Relaxed structures from a DFT study of these cases:
- HfCl4 adsorbed on a full inhibitor layer of aniline (bound by aniline + OH* → C6H6N* + H2O; 4.2 per nm²) on Cu2O(100) with 5.6 bridging OH per nm² (a model of copper's native oxide)
- the reaction [C6H6N]* + HfCl4 → Cl* + [C6H6N]HfCl3 at a full inhibitor layer of aniline (bound by aniline + OH* → C6H6N* + H2O; 4.2 per nm²) on Cu2O(100) with 5.6 bridging OH per nm² (a model of copper's native oxide)
- the reaction O-H* + HfCl4 → O-HfCl3* + HCl at a full inhibitor layer of aniline (bound by aniline + OH* → C6H6N* + H2O; 4.2 per nm²) on Cu2O(100) with 5.6 bridging OH per nm² (a model of copper's native oxide)
- HfCl4 adsorbed on a full inhibitor layer of aniline (bound by aniline + OH* → C6H6N* + H2O; 4.2 per nm²), less one molecule per cell, on Cu2O(100) with 5.6 bridging OH per nm² (a model of copper's native oxide)
- the reaction HfCl4 → HfCl3* + Cl* at a full inhibitor layer of aniline (bound by aniline + OH* → C6H6N* + H2O; 4.2 per nm²), less one molecule per cell, on Cu2O(100) with 5.6 bridging OH per nm² (a model of copper's native oxide)
- the reaction O-H* + HfCl4 → O-HfCl3* + HCl at a full inhibitor layer of aniline (bound by aniline + OH* → C6H6N* + H2O; 4.2 per nm²), less one molecule per cell, on Cu2O(100) with 5.6 bridging OH per nm² (a model of copper's native oxide)
- the reaction [C6H6N]* + HfCl4 → Cl* + [C6H6N]HfCl3 at a full inhibitor layer of aniline (bound by aniline + OH* → C6H6N* + H2O; 4.2 per nm²), less one molecule per cell, on Cu2O(100) with 5.6 bridging OH per nm² (a model of copper's native oxide)

They can include metastable forms and reference structures, such as a clean host or a free molecule. Learned potentials proposed many of the starting structures, and made any amorphous part.

A slab (C30Cl3Cu64H40HfN5O35), relaxed in r2SCAN+rVV10 with the first 56 atoms held:
178
Lattice="11.9648 0 0 0 11.9648 0 0 0 30" pbc="T T F"
H 2.984 0.804 6.008
H 8.967 0.816 6.012
H 5.975 3.802 6.002
H 11.955 3.81 6.005
H 2.991 6.791 6.003
H 8.97 6.787 6
H 5.982 9.79 6.003
H 11.963 9.783 6.015
O 5.976 2.989 6.521
O 11.957 2.994 6.521
O 2.989 5.976 6.522
O 8.971 5.975 6.521
O 5.98 8.975 6.521
O 11.962 8.967 6.53
O 2.984 11.954 6.526
O 8.966 11.963 6.525
Cu 1.565 0.014 7.71
Cu 4.402 0.014 7.711
Cu 7.549 0.019 7.712
Cu 10.384 0.017 7.71
Cu 1.411 3.013 7.706
Cu 4.558 3.011 7.706
Cu 7.394 3.013 7.707
Cu 10.54 3.014 7.707
Cu 1.57 6.001 7.707
Cu 4.406 5.999 7.709
Cu 7.552 5.999 7.706
Cu 10.388 6.001 7.708
Cu 1.416 8.988 7.714
Cu 4.563 8.997 7.707
Cu 7.397 8.995 7.708
Cu 10.542 8.988 7.713
O 5.975 0.001 8.656
O 2.984 2.989 8.651
O 8.967 2.991 8.653
O 5.98 5.982 8.652
O 11.962 5.983 8.652
O 2.992 8.972 8.655
O 8.968 8.971 8.656
O 11.957 11.963 8.655
Cu 2.983 1.487 9.713
Cu 5.978 1.505 9.71
Cu 8.969 1.488 9.714
Cu 11.959 1.503 9.708
Cu 2.985 4.491 9.708
Cu 5.98 4.481 9.716
Cu 8.97 4.493 9.71
Cu 11.96 4.482 9.714
Cu 2.989 7.469 9.715
Cu 5.978 7.486 9.708
Cu 8.969 7.469 9.718
Cu 11.961 7.485 9.71
Cu 2.986 10.476 9.71
Cu 5.977 10.463 9.717
Cu 8.969 10.476 9.71
Cu 11.958 10.46 9.715
O 2.961 0.001 10.789
O 8.92 0.001 10.778
O 0.04 2.987 10.794
O 5.896 2.987 10.787
O 2.93 5.975 10.795
O 9.06 5.98 10.793
O 0.116 8.969 10.787
O 5.973 8.97 10.791
Cu 10.482 3.047 11.83
Cu 7.446 3.067 11.776
Cu 4.458 6.013 11.817
Cu 7.533 6.009 11.824
Cu 7.533 8.919 11.776
Cu 10.583 8.931 11.839
Cu 7.402 11.909 11.828
Cu 10.435 11.93 11.818
Cu 1.493 2.986 11.929
Cu 4.424 2.979 11.903
Cu 10.562 5.993 11.877
Cu 1.596 8.943 11.883
Cu 4.513 8.947 11.91
Cu 1.49 11.948 11.892
Cu 4.421 11.893 11.898
Cu 1.503 5.965 11.963
O 8.944 3.172 12.828
O 5.991 6.05 12.83
O 9.048 8.909 12.83
O 5.925 11.789 12.937
O 11.915 11.876 12.894
O 2.965 2.967 13.036
O 3.048 8.967 13.017
O 0.023 5.951 13.055
Cu 8.919 1.528 13.668
Cu 6.038 4.412 13.679
Cu 8.952 10.545 13.672
Cu 6.088 1.459 13.762
Cu 9.159 4.73 13.834
Cu 6.284 7.56 13.847
Cu 2.918 10.691 13.776
Cu 3.057 1.312 13.89
Cu 0.01 1.474 13.869
Cu 11.866 4.271 13.882
Cu 3.278 4.557 13.944
Cu 3.134 7.314 13.876
Cu 9.204 7.397 13.878
Cu 6.353 10.236 13.857
Cu 0.298 10.352 13.881
Cu 0.184 7.576 13.962
O 8.987 0.057 14.775
O 6.297 2.965 14.797
N 0.119 2.859 15.124
N 3.556 5.983 15.148
N 9.505 6.051 15.147
N 6.707 8.87 15.127
N 0.594 8.997 15.152
O 3.154 11.921 15.192
H 4.556 6.112 15.31
H 10.511 6.107 15.318
H 1.587 8.822 15.315
H 7.698 8.771 15.349
H 4.128 9.348 15.285
H 8.261 0.089 15.415
H 1.095 2.895 15.421
H 9.399 3.165 15.424
H 5.649 2.954 15.52
H 1.031 5.272 15.628
H 10.328 10.372 15.635
H 7.067 5.106 15.692
C 11.294 2.616 16.289
C 9.911 2.792 16.307
C 5.975 8.995 16.314
C 4.616 9.317 16.257
C 2.908 5.947 16.412
C 8.856 6.041 16.411
C 11.929 9.175 16.42
C 1.584 5.52 16.531
C 10.755 9.92 16.525
C 7.578 5.504 16.565
Cl 3.808 2.693 16.844
Hf 3.917 0.303 16.888
Cl 6.295 0.256 16.969
C 9.172 2.509 17.448
H 8.099 2.656 17.427
H 10.508 6.96 17.437
C 3.907 9.6 17.418
H 2.835 9.776 17.368
H 1.031 2.059 17.47
C 11.919 2.175 17.457
C 9.527 6.51 17.544
H 4.619 6.664 17.498
H 1.437 8.057 17.521
C 3.603 6.291 17.573
H 7.624 8.571 17.627
C 0.54 8.662 17.584
C 6.58 8.864 17.567
H 11.942 5.002 17.845
C 0.995 5.366 17.778
C 7.009 5.383 17.825
C 10.174 10.163 17.762
H 9.283 10.779 17.817
H 6.036 4.913 17.926
C 11.182 1.895 18.597
C 9.8 2.053 18.6
Cl 2.437 0.156 18.727
C 5.865 9.134 18.726
C 4.535 9.533 18.668
C 3.009 6.142 18.82
C 8.951 6.391 18.802
C 11.924 8.912 18.822
C 1.71 5.662 18.934
C 10.758 9.662 18.921
C 7.693 5.819 18.954
H 11.699 1.544 19.483
H 9.221 1.834 19.489
H 3.976 9.76 19.565
H 3.577 6.4 19.707
H 9.5 6.75 19.666
H 0.428 8.508 19.712
H 6.363 9.042 19.684
H 1.254 5.526 19.907
H 7.254 5.706 19.938
H 10.316 9.866 19.889

A slab (C30Cu64H41N5O35), relaxed in r2SCAN+rVV10 with the first 56 atoms held:
175
Lattice="11.9648 0 0 0 11.9648 0 0 0 27.5" pbc="T T F"
H 2.984 0.804 6.008
H 8.967 0.816 6.012
H 5.975 3.802 6.002
H 11.955 3.81 6.005
H 2.991 6.791 6.003
H 8.97 6.787 6
H 5.982 9.79 6.003
H 11.963 9.783 6.015
O 5.976 2.989 6.521
O 11.957 2.994 6.521
O 2.989 5.976 6.522
O 8.971 5.975 6.521
O 5.98 8.975 6.521
O 11.962 8.967 6.53
O 2.984 11.954 6.526
O 8.966 11.963 6.525
Cu 1.565 0.014 7.71
Cu 4.402 0.014 7.711
Cu 7.549 0.019 7.711
Cu 10.384 0.017 7.71
Cu 1.411 3.013 7.706
Cu 4.558 3.011 7.706
Cu 7.394 3.013 7.707
Cu 10.54 3.014 7.707
Cu 1.57 6.001 7.706
Cu 4.406 5.999 7.708
Cu 7.552 5.999 7.706
Cu 10.388 6.001 7.708
Cu 1.416 8.988 7.714
Cu 4.563 8.997 7.706
Cu 7.397 8.995 7.708
Cu 10.542 8.988 7.713
O 5.975 0.001 8.656
O 2.984 2.989 8.651
O 8.967 2.991 8.653
O 5.98 5.982 8.652
O 11.962 5.983 8.652
O 2.992 8.972 8.655
O 8.968 8.971 8.656
O 11.957 11.963 8.655
Cu 2.983 1.487 9.713
Cu 5.978 1.505 9.71
Cu 8.969 1.488 9.714
Cu 11.959 1.503 9.708
Cu 2.985 4.491 9.708
Cu 5.98 4.481 9.716
Cu 8.97 4.493 9.71
Cu 11.96 4.482 9.714
Cu 2.989 7.469 9.715
Cu 5.978 7.486 9.708
Cu 8.969 7.469 9.718
Cu 11.961 7.485 9.71
Cu 2.986 10.476 9.71
Cu 5.977 10.463 9.717
Cu 8.969 10.476 9.71
Cu 11.958 10.46 9.715
O 5.994 2.994 10.785
O 11.951 2.994 10.793
O 2.983 5.975 10.804
O 9.004 5.976 10.804
O 0.029 8.971 10.789
O 6 8.972 10.79
O 2.951 11.96 10.781
O 8.979 11.958 10.776
Cu 4.459 0.004 11.82
Cu 7.477 0.015 11.825
Cu 1.496 2.992 11.844
Cu 7.494 3.001 11.844
Cu 1.538 8.944 11.847
Cu 7.515 8.932 11.845
Cu 1.468 0.062 11.858
Cu 10.451 0.056 11.866
Cu 4.503 3.001 11.853
Cu 10.462 3.002 11.874
Cu 10.502 5.949 11.889
Cu 1.511 5.967 11.926
Cu 4.506 5.997 11.852
Cu 7.516 6.007 11.898
Cu 4.523 8.95 11.893
Cu 10.52 8.932 11.889
O 5.965 0.05 12.856
O 11.94 0.152 12.921
O 2.999 2.97 12.904
O 8.965 2.97 12.935
O 5.995 6.071 12.946
O 9.007 8.843 12.924
O 3.013 8.885 12.946
O 0.008 5.971 13.007
Cu 0.173 10.439 13.677
Cu 6.141 10.387 13.713
Cu 8.895 1.339 13.801
Cu 6.069 1.597 13.839
Cu 6.143 4.447 13.821
Cu 3.134 10.511 13.818
Cu 9.052 10.455 13.816
Cu 3.133 1.405 13.866
Cu 0.265 1.668 13.93
Cu 3.122 4.543 13.862
Cu 8.969 4.547 13.908
Cu 3.155 7.284 13.878
Cu 9.14 7.256 13.878
Cu 0.133 7.602 13.898
Cu 6.068 7.67 13.903
Cu 0.249 4.406 13.973
O 6.245 3.02 15.007
N 0.453 9.094 14.99
O 3.131 11.929 15.014
O 8.897 11.879 14.979
N 3.525 5.894 15.106
N 6.376 9.096 15.082
N 0.554 3.015 15.211
H 4.543 5.818 15.167
N 9.412 5.884 15.151
H 1.448 9.184 15.207
H 10.422 5.757 15.253
H 7.367 9.162 15.319
H 9.899 2.582 15.449
H 1.547 3.057 15.442
H 5.502 3.033 15.623
H 3.896 11.877 15.605
H 9.63 11.921 15.611
H 6.874 6.471 15.805
H 10.121 8.129 15.921
H 1.152 6.796 15.989
H 4.033 8.17 15.982
C 11.654 9.607 16.078
C 5.607 9.61 16.161
C 10.408 2.672 16.407
C 11.783 2.922 16.421
C 3.016 5.824 16.429
C 10.439 9.027 16.438
C 8.865 5.997 16.453
C 4.376 9.052 16.512
H 1.068 11.214 16.489
H 7.014 11.181 16.593
C 7.527 6.338 16.664
C 1.77 6.356 16.767
C 0.125 10.749 16.768
C 6.063 10.734 16.87
H 4.78 4.858 17.195
C 3.805 5.269 17.444
H 10.723 5.522 17.418
C 9.655 9.579 17.446
H 8.626 2.353 17.536
C 3.608 9.606 17.53
C 9.693 2.542 17.586
C 9.693 5.83 17.567
C 0.458 3.062 17.655
H 1.52 3.285 17.686
H 8.72 9.098 17.715
H 2.657 9.15 17.786
C 11.302 11.299 17.77
C 7.048 6.564 17.948
C 5.29 11.281 17.886
C 1.35 6.38 18.091
H 6.016 6.867 18.084
C 10.076 10.726 18.108
C 4.055 10.728 18.219
H 11.638 0.232 18.277
H 0.395 6.833 18.333
H 5.657 0.189 18.417
C 10.336 2.667 18.813
C 11.701 2.935 18.837
C 3.378 5.292 18.765
C 9.207 6.041 18.848
H 9.463 11.17 18.883
H 3.453 11.161 19.008
C 2.153 5.857 19.1
C 7.886 6.423 19.05
H 4.019 4.877 19.535
H 9.778 2.574 19.737
H 9.874 5.906 19.693
H 0.252 3.051 19.783
H 7.512 6.61 20.049
H 1.827 5.891 20.132

A slab (C30Cl4Cu64H41HfN5O35), relaxed in r2SCAN+rVV10 with the first 56 atoms held:
180
Lattice="11.9648 0 0 0 11.9648 0 0 0 30" pbc="T T F"
H 2.984 0.804 6.008
H 8.967 0.816 6.012
H 5.975 3.802 6.002
H 11.955 3.81 6.005
H 2.991 6.791 6.003
H 8.97 6.787 6
H 5.982 9.79 6.003
H 11.963 9.783 6.015
O 5.976 2.989 6.521
O 11.957 2.994 6.521
O 2.989 5.976 6.522
O 8.971 5.975 6.521
O 5.98 8.975 6.521
O 11.962 8.967 6.53
O 2.984 11.954 6.526
O 8.966 11.963 6.525
Cu 1.565 0.014 7.71
Cu 4.402 0.014 7.711
Cu 7.549 0.019 7.712
Cu 10.384 0.017 7.71
Cu 1.411 3.013 7.706
Cu 4.558 3.011 7.706
Cu 7.394 3.013 7.707
Cu 10.54 3.014 7.707
Cu 1.57 6.001 7.707
Cu 4.406 5.999 7.709
Cu 7.552 5.999 7.706
Cu 10.388 6.001 7.708
Cu 1.416 8.988 7.714
Cu 4.563 8.997 7.707
Cu 7.397 8.995 7.708
Cu 10.542 8.988 7.713
O 5.975 0.001 8.656
O 2.984 2.989 8.651
O 8.967 2.991 8.653
O 5.98 5.982 8.652
O 11.962 5.983 8.652
O 2.992 8.972 8.655
O 8.968 8.971 8.656
O 11.957 11.963 8.655
Cu 2.983 1.487 9.713
Cu 5.978 1.505 9.71
Cu 8.969 1.488 9.714
Cu 11.959 1.503 9.708
Cu 2.985 4.491 9.708
Cu 5.98 4.481 9.716
Cu 8.97 4.493 9.71
Cu 11.96 4.482 9.714
Cu 2.989 7.469 9.715
Cu 5.978 7.486 9.708
Cu 8.969 7.469 9.718
Cu 11.961 7.485 9.71
Cu 2.986 10.476 9.71
Cu 5.977 10.463 9.717
Cu 8.969 10.476 9.71
Cu 11.958 10.46 9.715
O 6.033 2.992 10.774
O 11.946 2.993 10.789
O 3.009 5.973 10.806
O 8.971 5.976 10.804
O 6.002 8.975 10.797
O 11.955 8.97 10.788
O 3.009 11.962 10.78
O 8.923 11.959 10.783
Cu 1.488 0.066 11.807
Cu 10.425 0.057 11.83
Cu 1.519 3.025 11.803
Cu 1.519 8.907 11.817
Cu 4.505 11.933 11.848
Cu 4.573 3.04 11.87
Cu 7.495 2.978 11.874
Cu 10.456 2.983 11.866
Cu 10.474 5.938 11.881
Cu 1.516 5.958 11.906
Cu 4.528 6.05 11.87
Cu 7.497 6.063 11.919
Cu 4.511 8.924 11.876
Cu 10.478 8.944 11.889
Cu 7.483 8.96 11.893
Cu 7.467 11.931 11.901
O 11.94 0.159 12.845
O 3.033 3.047 12.848
O 8.972 2.922 12.945
O 2.996 8.831 12.914
O 11.962 5.94 12.97
O 5.999 6.194 12.987
O 8.98 8.892 12.96
O 5.969 11.953 12.954
Cu 0.144 10.45 13.616
Cu 6.129 4.423 13.65
Cu 3.063 10.515 13.692
Cu 9.01 1.294 13.823
Cu 3.078 1.458 13.766
Cu 6.019 1.645 13.807
Cu 0.298 1.666 13.863
Cu 8.95 4.541 13.858
Cu 3.159 4.587 13.856
Cu 3.142 7.254 13.9
Cu 9.123 7.308 13.912
Cu 0.117 7.565 13.862
Cu 9.106 10.463 13.897
Cu 0.289 4.399 13.957
Cu 6.051 7.786 13.98
Cu 6.056 10.436 14
O 2.942 11.951 14.844
N 0.439 9.088 14.901
N 3.522 5.898 15.15
N 9.385 5.879 15.108
H 1.441 9.179 15.075
O 9.117 11.884 15.093
N 0.624 2.993 15.158
H 10.395 5.75 15.212
H 4.534 5.824 15.254
N 6.267 9.125 15.329
H 9.953 2.725 15.386
H 1.618 3.018 15.387
Cl 6.226 3.093 15.365
H 3.619 8.948 15.422
H 7.246 9.133 15.618
H 3.536 11.941 15.61
H 9.94 11.925 15.607
H 6.818 6.309 15.766
H 1.12 6.775 16
H 10.35 7.898 16.11
C 11.702 9.548 16.059
H 7.923 0.053 16.164
C 10.471 2.691 16.343
H 0.973 11.302 16.29
C 11.857 2.852 16.367
C 2.953 5.744 16.444
C 8.824 5.91 16.413
C 4.07 9.059 16.406
C 5.457 9.194 16.483
C 7.47 6.169 16.626
C 10.624 8.836 16.574
C 0.124 10.745 16.681
O 7.176 0.132 16.818
C 1.7 6.267 16.768
H 4.644 4.646 17.196
C 3.69 5.1 17.444
H 10.695 5.464 17.365
H 2.207 8.907 17.447
H 8.672 2.435 17.463
C 9.75 2.53 17.514
C 9.65 5.713 17.521
C 3.279 9.013 17.543
C 0.544 2.862 17.601
H 1.619 3.003 17.64
C 9.931 9.306 17.686
C 6.022 9.36 17.761
C 11.391 11.211 17.786
Cl 3.834 0.405 17.872
C 6.965 6.261 17.916
H 7.101 9.424 17.858
C 1.236 6.218 18.077
H 5.914 6.474 18.063
H 9.125 8.704 18.094
H 11.697 0.174 18.252
H 0.285 6.679 18.318
C 10.302 10.5 18.29
Hf 6.157 0.351 18.352
C 10.4 2.535 18.744
C 3.221 5.053 18.749
C 11.78 2.711 18.776
C 9.143 5.808 18.809
C 3.853 9.079 18.806
Cl 6.369 2.62 18.89
C 5.226 9.258 18.906
C 7.799 6.092 19.016
C 1.997 5.626 19.078
H 9.76 10.871 19.151
H 3.823 4.562 19.506
H 9.832 2.421 19.66
H 0.342 2.728 19.724
H 9.807 5.646 19.651
H 3.239 9.006 19.694
H 5.702 9.296 19.877
H 7.399 6.164 20.02
H 1.635 5.603 20.099
Cl 7.239 11.484 20.28

A slab (C30Cl4Cu64H41HfN5O35), relaxed in r2SCAN+rVV10 with the first 56 atoms held:
180
Lattice="11.9648 0 0 0 11.9648 0 0 0 30" pbc="T T F"
H 2.984 0.804 6.008
H 8.967 0.816 6.012
H 5.975 3.802 6.002
H 11.955 3.81 6.005
H 2.991 6.791 6.003
H 8.97 6.787 6
H 5.982 9.79 6.003
H 11.963 9.783 6.015
O 5.976 2.989 6.521
O 11.957 2.994 6.521
O 2.989 5.976 6.522
O 8.971 5.975 6.521
O 5.98 8.975 6.521
O 11.962 8.967 6.53
O 2.984 11.954 6.526
O 8.966 11.963 6.525
Cu 1.565 0.014 7.71
Cu 4.402 0.014 7.711
Cu 7.549 0.019 7.712
Cu 10.384 0.017 7.71
Cu 1.411 3.013 7.706
Cu 4.558 3.011 7.706
Cu 7.394 3.013 7.707
Cu 10.54 3.014 7.707
Cu 1.57 6.001 7.707
Cu 4.406 5.999 7.709
Cu 7.552 5.999 7.706
Cu 10.388 6.001 7.708
Cu 1.416 8.988 7.714
Cu 4.563 8.997 7.707
Cu 7.397 8.995 7.708
Cu 10.542 8.988 7.713
O 5.975 0.001 8.656
O 2.984 2.989 8.651
O 8.967 2.991 8.653
O 5.98 5.982 8.652
O 11.962 5.983 8.652
O 2.992 8.972 8.655
O 8.968 8.971 8.656
O 11.957 11.963 8.655
Cu 2.983 1.487 9.713
Cu 5.978 1.505 9.71
Cu 8.969 1.488 9.714
Cu 11.959 1.503 9.708
Cu 2.985 4.491 9.708
Cu 5.98 4.481 9.716
Cu 8.97 4.493 9.71
Cu 11.96 4.482 9.714
Cu 2.989 7.469 9.715
Cu 5.978 7.486 9.708
Cu 8.969 7.469 9.718
Cu 11.961 7.485 9.71
Cu 2.986 10.476 9.71
Cu 5.977 10.463 9.717
Cu 8.969 10.476 9.71
Cu 11.958 10.46 9.715
O 6.034 2.992 10.777
O 11.949 2.993 10.789
O 3.005 5.973 10.804
O 8.98 5.975 10.804
O 6.016 8.975 10.797
O 11.952 8.97 10.788
O 3.019 11.962 10.779
O 8.92 11.959 10.783
Cu 1.497 0.046 11.803
Cu 10.426 0.041 11.822
Cu 1.522 3.013 11.8
Cu 1.52 8.908 11.813
Cu 4.575 3.033 11.876
Cu 7.496 2.976 11.878
Cu 10.462 2.982 11.871
Cu 10.479 5.936 11.883
Cu 1.515 5.954 11.907
Cu 4.528 6.047 11.863
Cu 7.504 6.058 11.912
Cu 4.522 8.923 11.87
Cu 10.481 8.941 11.898
Cu 7.495 8.957 11.897
Cu 4.511 11.922 11.85
Cu 7.469 11.929 11.904
O 11.943 0.123 12.834
O 8.976 2.92 12.949
O 3.032 3.027 12.851
O 3.004 8.831 12.902
O 0.001 5.935 12.977
O 6.003 6.186 12.975
O 8.987 8.885 12.975
O 5.974 11.936 12.959
Cu 0.145 10.428 13.628
Cu 6.154 4.439 13.679
Cu 3.073 10.502 13.7
Cu 9.071 1.307 13.839
Cu 3.087 1.438 13.765
Cu 6.033 1.621 13.813
Cu 0.279 1.633 13.851
Cu 8.982 4.523 13.883
Cu 3.163 4.57 13.85
Cu 3.133 7.251 13.884
Cu 9.133 7.301 13.926
Cu 0.134 7.555 13.871
Cu 9.148 10.458 13.905
Cu 0.275 4.383 13.951
Cu 6.089 7.766 13.98
Cu 6.093 10.419 13.997
N 0.465 9.074 14.914
O 2.958 11.935 14.851
N 0.63 2.965 15.132
N 3.524 5.895 15.129
N 9.41 5.873 15.121
H 1.47 9.169 15.072
O 9.188 11.886 15.094
H 4.539 5.835 15.221
H 10.423 5.756 15.216
H 1.635 2.985 15.317
N 6.32 9.105 15.323
Cl 6.256 3.078 15.356
H 3.675 8.899 15.441
H 9.962 2.703 15.511
H 7.302 9.115 15.601
H 3.563 11.929 15.609
H 10.013 11.919 15.606
H 6.849 6.316 15.815
H 1.12 6.748 16.005
H 10.363 7.901 16.116
C 11.744 9.528 16.082
H 7.988 0.055 16.169
H 1.041 11.261 16.324
C 10.54 2.664 16.434
C 11.926 2.819 16.377
C 2.975 5.751 16.434
C 8.863 5.898 16.433
C 4.133 9.029 16.419
C 5.519 9.18 16.483
C 10.658 8.826 16.594
C 7.513 6.162 16.665
C 0.189 10.71 16.717
O 7.236 0.134 16.815
C 1.719 6.257 16.77
H 4.697 4.691 17.172
C 3.738 5.131 17.43
H 10.745 5.444 17.358
H 1.764 2.954 17.543
C 9.703 5.692 17.53
H 2.281 8.868 17.479
C 9.892 2.507 17.649
C 0.687 2.82 17.57
C 3.353 8.99 17.564
H 8.813 2.421 17.664
C 9.984 9.289 17.72
C 6.095 9.365 17.755
H 7.174 9.441 17.84
C 11.474 11.169 17.836
Cl 3.888 0.386 17.86
C 7.026 6.246 17.962
C 1.275 6.214 18.086
H 5.977 6.463 18.123
H 9.172 8.694 18.127
H 11.799 0.121 18.312
Hf 6.212 0.33 18.349
H 0.319 6.662 18.335
C 10.381 10.467 18.341
C 3.288 5.089 18.741
C 10.615 2.51 18.836
C 0.031 2.672 18.786
C 9.212 5.778 18.824
C 3.937 9.078 18.821
Cl 6.396 2.603 18.884
C 5.309 9.269 18.909
C 2.059 5.645 19.081
C 7.872 6.064 19.05
H 9.854 10.832 19.213
H 3.909 4.617 19.495
H 0.614 2.686 19.7
H 9.886 5.609 19.656
H 3.332 9.01 19.715
H 10.105 2.4 19.786
H 5.793 9.321 19.875
H 1.711 5.626 20.107
H 7.485 6.13 20.06
Cl 7.318 11.493 20.275

A slab (C24ClCu64H35N4O35), relaxed in r2SCAN+rVV10 with the first 56 atoms held:
163
Lattice="11.9648 0 0 0 11.9648 0 0 0 30" pbc="T T F"
H 2.984 0.804 6.008
H 8.967 0.816 6.012
H 5.975 3.802 6.002
H 11.955 3.81 6.005
H 2.991 6.791 6.003
H 8.97 6.787 6
H 5.982 9.79 6.003
H 11.963 9.783 6.015
O 5.976 2.989 6.521
O 11.957 2.994 6.521
O 2.989 5.976 6.522
O 8.971 5.975 6.521
O 5.98 8.975 6.521
O 11.962 8.967 6.53
O 2.984 11.954 6.526
O 8.966 11.963 6.525
Cu 1.565 0.014 7.71
Cu 4.402 0.014 7.711
Cu 7.549 0.019 7.712
Cu 10.384 0.017 7.71
Cu 1.411 3.013 7.706
Cu 4.558 3.011 7.706
Cu 7.394 3.013 7.707
Cu 10.54 3.014 7.707
Cu 1.57 6.001 7.707
Cu 4.406 5.999 7.709
Cu 7.552 5.999 7.706
Cu 10.388 6.001 7.708
Cu 1.416 8.988 7.714
Cu 4.563 8.997 7.707
Cu 7.397 8.995 7.708
Cu 10.542 8.988 7.713
O 5.975 0.001 8.656
O 2.984 2.989 8.651
O 8.967 2.991 8.653
O 5.98 5.982 8.652
O 11.962 5.983 8.652
O 2.992 8.972 8.655
O 8.968 8.971 8.656
O 11.957 11.963 8.655
Cu 2.983 1.487 9.713
Cu 5.978 1.505 9.71
Cu 8.969 1.488 9.714
Cu 11.959 1.503 9.708
Cu 2.985 4.491 9.708
Cu 5.98 4.481 9.716
Cu 8.97 4.493 9.71
Cu 11.96 4.482 9.714
Cu 2.989 7.469 9.715
Cu 5.978 7.486 9.708
Cu 8.969 7.469 9.718
Cu 11.961 7.485 9.71
Cu 2.986 10.476 9.71
Cu 5.977 10.463 9.717
Cu 8.969 10.476 9.71
Cu 11.958 10.46 9.715
O 5.984 2.993 10.785
O 11.951 2.992 10.794
O 2.97 5.975 10.8
O 8.974 5.975 10.806
O 0.013 8.97 10.789
O 6.041 8.969 10.78
O 2.943 11.962 10.783
O 8.975 11.962 10.777
Cu 7.469 0.001 11.821
Cu 1.497 2.984 11.845
Cu 1.532 8.974 11.831
Cu 4.457 11.954 11.821
Cu 1.457 0.034 11.865
Cu 10.441 0.027 11.877
Cu 4.511 2.983 11.874
Cu 7.445 3.016 11.893
Cu 10.457 3.011 11.869
Cu 1.477 5.99 11.897
Cu 4.477 5.995 11.873
Cu 7.484 5.983 11.903
Cu 10.471 5.981 11.891
Cu 7.539 8.929 11.854
Cu 10.517 8.944 11.904
Cu 4.558 8.96 11.862
O 5.964 0.021 12.856
O 11.928 0.073 12.935
O 3 2.961 12.91
O 8.955 3.018 12.928
O 3.04 8.95 12.886
O 5.968 5.99 12.955
O 11.949 6.012 12.997
O 9.015 8.871 12.952
Cu 0.188 10.363 13.709
Cu 6.123 10.352 13.716
Cu 8.859 1.4 13.804
Cu 5.969 1.63 13.797
Cu 5.906 4.301 13.781
Cu 3.029 4.554 13.827
Cu 3 7.351 13.796
Cu 3.093 10.533 13.827
Cu 8.959 10.493 13.825
Cu 3.074 1.382 13.857
Cu 0.17 1.62 13.916
Cu 0.163 4.409 13.921
Cu 9.047 4.571 13.924
Cu 9.089 7.271 13.889
Cu 6.08 7.576 13.917
Cu 0.142 7.588 13.982
O 3.032 5.958 15.032
O 3.033 11.931 15.033
O 8.748 11.935 14.959
N 0.471 3.006 15.15
N 6.323 9.032 15.068
N 0.431 9.065 15.093
N 9.381 5.918 15.181
H 1.475 3.012 15.34
H 1.413 9.181 15.348
H 10.387 5.888 15.353
H 7.296 9.132 15.362
H 9.809 2.693 15.534
Cl 5.906 2.953 15.484
H 2.194 5.954 15.514
H 6.738 5.915 15.617
H 3.791 11.896 15.636
H 9.417 11.952 15.66
H 10.008 8.216 15.925
H 4.155 7.776 16.002
C 5.464 9.469 16.116
C 11.578 9.657 16.099
C 11.753 2.996 16.395
C 8.722 6.006 16.434
C 10.326 9.13 16.415
C 10.369 2.818 16.459
C 7.329 6.017 16.523
C 4.326 8.742 16.468
H 6.615 11.246 16.514
H 1.006 11.254 16.5
C 5.728 10.676 16.784
C 0.039 10.825 16.753
C 3.441 9.233 17.422
C 9.506 9.75 17.35
C 0.495 3.159 17.59
H 1.573 3.299 17.556
C 9.467 6.109 17.611
H 10.552 6.075 17.56
H 8.546 9.304 17.596
H 8.63 2.676 17.691
C 9.708 2.799 17.677
H 2.556 8.658 17.678
C 4.846 11.153 17.746
C 11.176 11.448 17.676
H 5.614 6.16 17.789
C 6.697 6.152 17.75
C 9.919 10.92 17.977
C 3.688 10.442 18.06
H 5.058 0.13 18.239
H 11.505 0.399 18.154
H 9.279 11.416 18.697
C 11.795 3.132 18.811
C 8.833 6.245 18.838
H 2.991 10.825 18.795
C 10.417 2.95 18.864
C 7.446 6.275 18.918
H 0.398 3.255 19.726
H 9.433 6.326 19.737
H 9.901 2.942 19.816
H 6.952 6.385 19.876
